Relaxed structures from a DFT study of HfCl4 adsorbed on chlorinated monoclinic HfO2(-111), with 2.3 terminal Cl and 6.9 bridging Cl per nm²

They can include metastable forms and reference structures, such as a clean host or a free molecule. Learned potentials proposed many of the starting structures, and made any amorphous part.

A slab (Cl28Hf37O60), relaxed in r2SCAN+rVV10 with the first 42 atoms held:
125
Lattice="11.8704 0 0 -4.9449 11.0328 0 0 0 32" pbc="T T F"
Cl 4.511 2.11 5
Cl -1.092 5.788 5.001
Cl 5.171 9.465 5
Cl -0.351 2.509 5.469
Cl 5.913 6.187 5.468
Cl 0.31 9.863 5.469
Cl 7.944 3.608 5.684
Cl 2.34 7.286 5.684
Cl -3.265 10.963 5.684
Cl 7.888 0.628 5.99
Cl 2.283 4.305 5.99
Cl -3.322 7.982 5.99
O 10.39 0.469 7.192
Hf 9.594 2.335 7.177
O 4.785 4.146 7.191
Hf 3.989 6.012 7.177
O -0.821 7.824 7.192
Hf -1.616 9.69 7.177
Hf 3.752 2.41 7.281
Hf -1.853 6.087 7.281
Hf 4.412 9.765 7.281
O 4.139 0.48 7.472
O -1.466 4.158 7.473
O 4.799 7.835 7.473
Hf 6.124 0.074 7.667
Hf 0.519 3.752 7.667
Hf 6.784 7.429 7.666
O 1.78 2.051 7.759
O 8.045 5.729 7.76
O 2.44 9.406 7.759
Hf 0.452 0.42 7.875
Hf 6.717 4.098 7.874
Hf 1.112 7.775 7.874
O 5.896 2.092 8.122
O 0.29 5.77 8.122
O 6.556 9.447 8.122
O -0.585 2.196 8.509
O 5.681 5.873 8.509
O 0.076 9.551 8.509
O 8.383 2.891 8.671
O 2.777 6.569 8.671
O -2.828 10.246 8.671
O 3.758 2.923 9.388
O -1.848 6.597 9.389
O 4.422 10.274 9.39
O 6.624 0.19 9.746
O 1.017 3.867 9.748
O 7.284 7.545 9.746
O 0.228 0.287 9.986
O 6.495 3.968 9.985
O 0.889 7.644 9.985
Hf 5.434 2.035 10.284
Hf -0.168 5.71 10.284
Hf 6.106 9.382 10.277
O 4.192 0.409 10.45
O -1.414 4.085 10.454
O 4.854 7.766 10.453
Hf -0.273 2.314 10.624
Hf 5.993 5.992 10.625
Hf 0.385 9.669 10.622
Hf 8.527 3.477 10.669
Hf 2.922 7.154 10.667
Hf -2.683 10.832 10.669
O 9.671 1.687 10.833
O 4.068 5.37 10.826
O -1.539 9.047 10.826
Hf 8.417 0.063 10.972
Hf 2.823 3.741 10.983
Hf -2.78 7.416 10.985
O 1.754 1.821 11.296
O 8.021 5.495 11.302
O 2.415 9.175 11.293
O 7.234 1.909 11.515
O 1.634 5.586 11.516
O -3.973 9.261 11.518
O 4.495 2.845 11.882
O -1.108 6.525 11.882
O 5.159 10.196 11.884
O -0.129 2.895 12.646
O 6.144 6.586 12.643
O 0.542 10.26 12.64
O 3.239 7.268 12.749
O -2.365 10.941 12.749
O 8.847 3.575 12.751
O 7.98 0.002 13.132
O 2.367 3.678 13.148
O -3.237 7.356 13.152
Hf 1.55 1.678 13.415
Hf 7.814 5.353 13.419
Hf 2.202 9.03 13.413
O 0.209 0.058 13.488
O 6.473 3.737 13.508
O 0.868 7.411 13.507
Hf 7.73 2.023 13.572
Hf 2.128 5.699 13.576
Hf -3.472 9.375 13.579
O 9.713 1.612 13.841
O 4.115 5.301 13.794
O -1.487 8.977 13.793
Hf 5.168 10.713 13.934
Hf 4.501 3.371 13.995
Hf -1.103 7.047 13.996
O 3.468 1.629 14.111
Hf -1.352 3.44 14.144
O -2.133 5.304 14.098
Hf 4.91 7.122 14.137
O 4.117 8.989 14.125
Hf -0.69 10.799 14.136
Cl 5.987 1.467 15.268
Cl 0.377 5.137 15.27
Cl 6.621 8.865 15.27
Cl 0.303 2.15 15.611
Cl 6.58 5.872 15.606
Cl 0.97 9.52 15.606
Cl 8.573 3.289 15.796
Cl 2.973 6.925 15.792
Cl -2.618 10.614 15.795
Cl 9.257 0.012 16.271
Cl 3.783 3.674 16.28
Cl -1.846 7.348 16.274
Cl 6.904 10.559 18.416
Cl 3.316 8.861 18.704
Cl 8.581 1.753 19.065
Hf 4.676 10.707 19.099
Cl 4.981 10.472 21.368

A slab (Cl28Hf37O60), relaxed in r2SCAN+rVV10 with the first 42 atoms held:
125
Lattice="11.8704 0 0 -4.9449 11.0328 0 0 0 32" pbc="T T F"
Cl 4.511 2.11 5
Cl -1.092 5.788 5.001
Cl 5.171 9.465 5
Cl -0.351 2.509 5.469
Cl 5.913 6.187 5.468
Cl 0.31 9.863 5.469
Cl 7.944 3.608 5.684
Cl 2.34 7.286 5.684
Cl -3.265 10.963 5.684
Cl 7.888 0.628 5.99
Cl 2.283 4.305 5.99
Cl -3.322 7.982 5.99
O 10.39 0.469 7.192
Hf 9.594 2.335 7.177
O 4.785 4.146 7.191
Hf 3.989 6.012 7.177
O -0.821 7.824 7.192
Hf -1.616 9.69 7.177
Hf 3.752 2.41 7.281
Hf -1.853 6.087 7.281
Hf 4.412 9.765 7.281
O 4.139 0.48 7.472
O -1.466 4.158 7.473
O 4.799 7.835 7.473
Hf 6.124 0.074 7.667
Hf 0.519 3.752 7.667
Hf 6.784 7.429 7.666
O 1.78 2.051 7.759
O 8.045 5.729 7.76
O 2.44 9.406 7.759
Hf 0.452 0.42 7.875
Hf 6.717 4.098 7.874
Hf 1.112 7.775 7.874
O 5.896 2.092 8.122
O 0.29 5.77 8.122
O 6.556 9.447 8.122
O -0.585 2.196 8.509
O 5.681 5.873 8.509
O 0.076 9.551 8.509
O 8.383 2.891 8.671
O 2.777 6.569 8.671
O -2.828 10.246 8.671
O 3.76 2.921 9.389
O -1.845 6.598 9.388
O 4.419 10.277 9.389
O 6.624 0.19 9.748
O 1.019 3.868 9.748
O 7.284 7.545 9.747
O 0.229 0.289 9.986
O 6.495 3.966 9.986
O 0.89 7.644 9.985
Hf 5.438 2.033 10.284
Hf -0.166 5.71 10.284
Hf 6.097 9.387 10.283
O 4.192 0.409 10.45
O -1.414 4.087 10.451
O 4.852 7.764 10.452
Hf -0.273 2.315 10.622
Hf 5.993 5.993 10.623
Hf 0.388 9.67 10.621
Hf 8.527 3.476 10.668
Hf 2.922 7.154 10.668
Hf -2.682 10.832 10.666
O 9.672 1.691 10.828
O 4.067 5.369 10.828
O -1.538 9.046 10.83
Hf 8.43 0.062 10.983
Hf 2.825 3.739 10.982
Hf -2.78 7.415 10.981
O 1.755 1.82 11.295
O 8.02 5.497 11.296
O 2.415 9.175 11.295
O 7.238 1.908 11.518
O 1.634 5.586 11.518
O -3.972 9.263 11.515
O 4.497 2.844 11.884
O -1.108 6.521 11.884
O 5.157 10.198 11.884
O -0.123 2.906 12.64
O 6.142 6.58 12.643
O 0.537 10.262 12.641
O 8.843 3.586 12.752
O 3.24 7.263 12.752
O -2.366 10.94 12.751
O 7.975 0 13.148
O 2.37 3.678 13.147
O -3.234 7.356 13.144
Hf 1.547 1.679 13.411
Hf 7.812 5.355 13.413
Hf 2.209 9.032 13.412
O 0.208 0.059 13.506
O 6.473 3.735 13.511
O 0.867 7.413 13.507
Hf 7.731 2.022 13.574
Hf 2.126 5.7 13.574
Hf -3.482 9.377 13.565
O 9.716 1.622 13.808
O 4.111 5.299 13.81
O -1.497 8.98 13.818
Hf 4.499 3.369 13.995
Hf -1.106 7.048 13.994
Hf 5.161 10.724 13.995
O 3.465 1.626 14.112
Hf -1.354 3.443 14.135
O -2.142 5.307 14.115
Hf 4.912 7.12 14.138
O 4.123 8.984 14.117
Hf -0.689 10.798 14.134
Cl 5.985 1.467 15.272
Cl 0.378 5.147 15.268
Cl 6.647 8.819 15.257
Cl 0.312 2.17 15.6
Cl 6.579 5.845 15.609
Cl 0.978 9.522 15.601
Cl 8.592 3.258 15.812
Cl 2.986 6.935 15.812
Cl -2.628 10.626 15.81
Cl 3.774 3.659 16.288
Cl -1.823 7.345 16.289
Cl 4.463 11.019 16.294
Cl 7.613 9.008 18.696
Cl -0.588 10.1 18.797
Cl 1.605 1.647 18.898
Hf -2.738 10.544 19.503
Cl -2.763 10.421 21.796

A slab (Cl28Hf37O60), relaxed in r2SCAN+rVV10 with the first 42 atoms held:
125
Lattice="11.8704 0 0 -4.9449 11.0328 0 0 0 32" pbc="T T F"
Cl 4.511 2.11 5
Cl -1.092 5.788 5.001
Cl 5.171 9.465 5
Cl -0.351 2.509 5.469
Cl 5.913 6.187 5.468
Cl 0.31 9.863 5.469
Cl 7.944 3.608 5.684
Cl 2.34 7.286 5.684
Cl -3.265 10.963 5.684
Cl 7.888 0.628 5.99
Cl 2.283 4.305 5.99
Cl -3.322 7.982 5.99
O 10.39 0.469 7.192
Hf 9.594 2.335 7.177
O 4.785 4.146 7.191
Hf 3.989 6.012 7.177
O -0.821 7.824 7.192
Hf -1.616 9.69 7.177
Hf 3.752 2.41 7.281
Hf -1.853 6.087 7.281
Hf 4.412 9.765 7.281
O 4.139 0.48 7.472
O -1.466 4.158 7.473
O 4.799 7.835 7.473
Hf 6.124 0.074 7.667
Hf 0.519 3.752 7.667
Hf 6.784 7.429 7.666
O 1.78 2.051 7.759
O 8.045 5.729 7.76
O 2.44 9.406 7.759
Hf 0.452 0.42 7.875
Hf 6.717 4.098 7.874
Hf 1.112 7.775 7.874
O 5.896 2.092 8.122
O 0.29 5.77 8.122
O 6.556 9.447 8.122
O -0.585 2.196 8.509
O 5.681 5.873 8.509
O 0.076 9.551 8.509
O 8.383 2.891 8.671
O 2.777 6.569 8.671
O -2.828 10.246 8.671
O 3.759 2.921 9.389
O -1.845 6.598 9.388
O 4.42 10.277 9.388
O 6.624 0.19 9.748
O 1.019 3.868 9.747
O 7.284 7.545 9.747
O 0.23 0.29 9.986
O 6.495 3.967 9.985
O 0.889 7.644 9.986
Hf 5.438 2.033 10.284
Hf -0.166 5.71 10.283
Hf 6.098 9.387 10.284
O 4.191 0.409 10.45
O -1.413 4.087 10.452
O 4.852 7.764 10.451
Hf -0.272 2.316 10.623
Hf 5.993 5.992 10.623
Hf 0.387 9.671 10.621
Hf 8.528 3.478 10.667
Hf 2.922 7.153 10.667
Hf -2.683 10.832 10.668
O 9.673 1.692 10.829
O 4.067 5.369 10.828
O -1.538 9.046 10.828
Hf 8.43 0.062 10.981
Hf 2.825 3.739 10.983
Hf -2.783 7.418 10.98
O 1.755 1.82 11.297
O 8.02 5.497 11.296
O 2.415 9.174 11.294
O 7.239 1.909 11.516
O 1.633 5.585 11.518
O -3.972 9.264 11.516
O 4.497 2.843 11.885
O -1.108 6.522 11.883
O 5.157 10.199 11.883
O -0.123 2.905 12.644
O 6.143 6.582 12.643
O 0.538 10.262 12.64
O 8.846 3.587 12.751
O 3.24 7.261 12.751
O -2.366 10.94 12.751
O 7.977 0.001 13.144
O 2.37 3.678 13.149
O -3.234 7.357 13.143
Hf 1.547 1.677 13.414
Hf 7.813 5.355 13.412
Hf 2.21 9.032 13.408
O 0.207 0.058 13.508
O 6.474 3.737 13.508
O 0.869 7.413 13.504
Hf 7.733 2.023 13.571
Hf 2.127 5.699 13.575
Hf -3.479 9.377 13.573
O 9.717 1.623 13.81
O 4.112 5.299 13.809
O -1.492 8.978 13.808
Hf 4.501 3.368 13.995
Hf -1.104 7.047 13.982
Hf 5.16 10.725 13.992
O 3.464 1.628 14.114
Hf -1.353 3.444 14.138
O -2.14 5.308 14.114
Hf 4.912 7.12 14.138
O 4.125 8.983 14.111
Hf -0.692 10.799 14.135
Cl 5.988 1.466 15.262
Cl 0.377 5.154 15.273
Cl 6.643 8.823 15.268
Cl 0.315 2.172 15.608
Cl 6.579 5.845 15.607
Cl 0.979 9.52 15.597
Cl 8.591 3.261 15.812
Cl 2.988 6.937 15.812
Cl -2.631 10.614 15.802
Cl 3.783 3.662 16.289
Cl -1.849 7.348 16.276
Cl 4.435 11.019 16.286
Cl 4.697 0.388 18.439
Cl 0.735 7.787 18.873
Cl -2.885 8.903 19.41
Hf -0.663 9.468 19.602
Cl -0.21 9.858 21.82

A slab (Cl28Hf37O60), relaxed in r2SCAN+rVV10 with the first 42 atoms held:
125
Lattice="11.8704 0 0 -4.9449 11.0328 0 0 0 32" pbc="T T F"
Cl 4.511 2.11 5
Cl -1.092 5.788 5.001
Cl 5.171 9.465 5
Cl -0.351 2.509 5.469
Cl 5.913 6.187 5.468
Cl 0.31 9.863 5.469
Cl 7.944 3.608 5.684
Cl 2.34 7.286 5.684
Cl -3.265 10.963 5.684
Cl 7.888 0.628 5.99
Cl 2.283 4.305 5.99
Cl -3.322 7.982 5.99
O 10.39 0.469 7.192
Hf 9.594 2.335 7.177
O 4.785 4.146 7.191
Hf 3.989 6.012 7.177
O -0.821 7.824 7.192
Hf -1.616 9.69 7.177
Hf 3.752 2.41 7.281
Hf -1.853 6.087 7.281
Hf 4.412 9.765 7.281
O 4.139 0.48 7.472
O -1.466 4.158 7.473
O 4.799 7.835 7.473
Hf 6.124 0.074 7.667
Hf 0.519 3.752 7.667
Hf 6.784 7.429 7.666
O 1.78 2.051 7.759
O 8.045 5.729 7.76
O 2.44 9.406 7.759
Hf 0.452 0.42 7.875
Hf 6.717 4.098 7.874
Hf 1.112 7.775 7.874
O 5.896 2.092 8.122
O 0.29 5.77 8.122
O 6.556 9.447 8.122
O -0.585 2.196 8.509
O 5.681 5.873 8.509
O 0.076 9.551 8.509
O 8.383 2.891 8.671
O 2.777 6.569 8.671
O -2.828 10.246 8.671
O 3.762 2.92 9.388
O -1.847 6.602 9.388
O 4.419 10.275 9.387
O 6.625 0.19 9.746
O 1.02 3.868 9.745
O 7.282 7.545 9.748
O 0.229 0.289 9.985
O 6.494 3.965 9.985
O 0.89 7.646 9.986
Hf 5.447 2.027 10.274
Hf -0.171 5.714 10.285
Hf 6.099 9.387 10.284
O -1.412 4.087 10.448
O 4.194 0.412 10.451
O 4.851 7.762 10.452
Hf -0.275 2.314 10.623
Hf 5.992 5.992 10.624
Hf 0.387 9.671 10.627
Hf 8.528 3.479 10.668
Hf 2.922 7.154 10.669
Hf -2.683 10.832 10.668
O 9.672 1.692 10.828
O 4.065 5.364 10.834
O -1.537 9.049 10.828
Hf 8.432 0.06 10.983
Hf 2.811 3.741 10.97
Hf -2.782 7.42 10.983
O 1.756 1.82 11.292
O 8.021 5.5 11.294
O 2.415 9.173 11.302
O 7.239 1.907 11.513
O 1.629 5.586 11.516
O -3.97 9.264 11.514
O 4.498 2.839 11.88
O -1.109 6.525 11.882
O 5.157 10.2 11.88
O -0.117 2.908 12.641
O 6.136 6.576 12.644
O 0.537 10.265 12.646
O 8.852 3.588 12.747
O -2.364 10.946 12.75
O 3.242 7.251 12.753
O 7.977 0.003 13.147
O 2.378 3.678 13.131
O -3.237 7.357 13.146
Hf 1.544 1.674 13.413
Hf 7.819 5.359 13.413
Hf 2.208 9.032 13.419
O 0.206 0.057 13.5
O 6.478 3.74 13.476
O 0.87 7.415 13.511
Hf 7.743 2.022 13.57
Hf 2.126 5.699 13.572
Hf -3.477 9.379 13.577
O 9.726 1.624 13.8
O 4.11 5.287 13.844
O -1.489 8.979 13.798
Hf 4.514 3.354 13.922
Hf -1.102 7.05 13.998
Hf 5.161 10.724 13.994
O 3.459 1.633 14.131
Hf -1.347 3.445 14.139
O -2.134 5.308 14.111
Hf 4.914 7.117 14.144
O 4.129 8.981 14.099
Hf -0.694 10.799 14.146
Cl 5.975 1.509 15.25
Cl 0.387 5.144 15.27
Cl 6.638 8.816 15.267
Cl 0.316 2.166 15.605
Cl 6.579 5.834 15.602
Cl 0.981 9.553 15.609
Cl 8.587 3.263 15.799
Cl 2.978 6.957 15.81
Cl -2.65 10.599 15.785
Cl 3.699 3.694 16.272
Cl -1.818 7.352 16.282
Cl 4.422 11.024 16.274
Cl 4.395 0.944 18.234
Cl 1.685 3.845 18.87
Cl 5.608 4.653 18.884
Hf 3.888 3.092 19.014
Cl 3.959 2.652 21.273
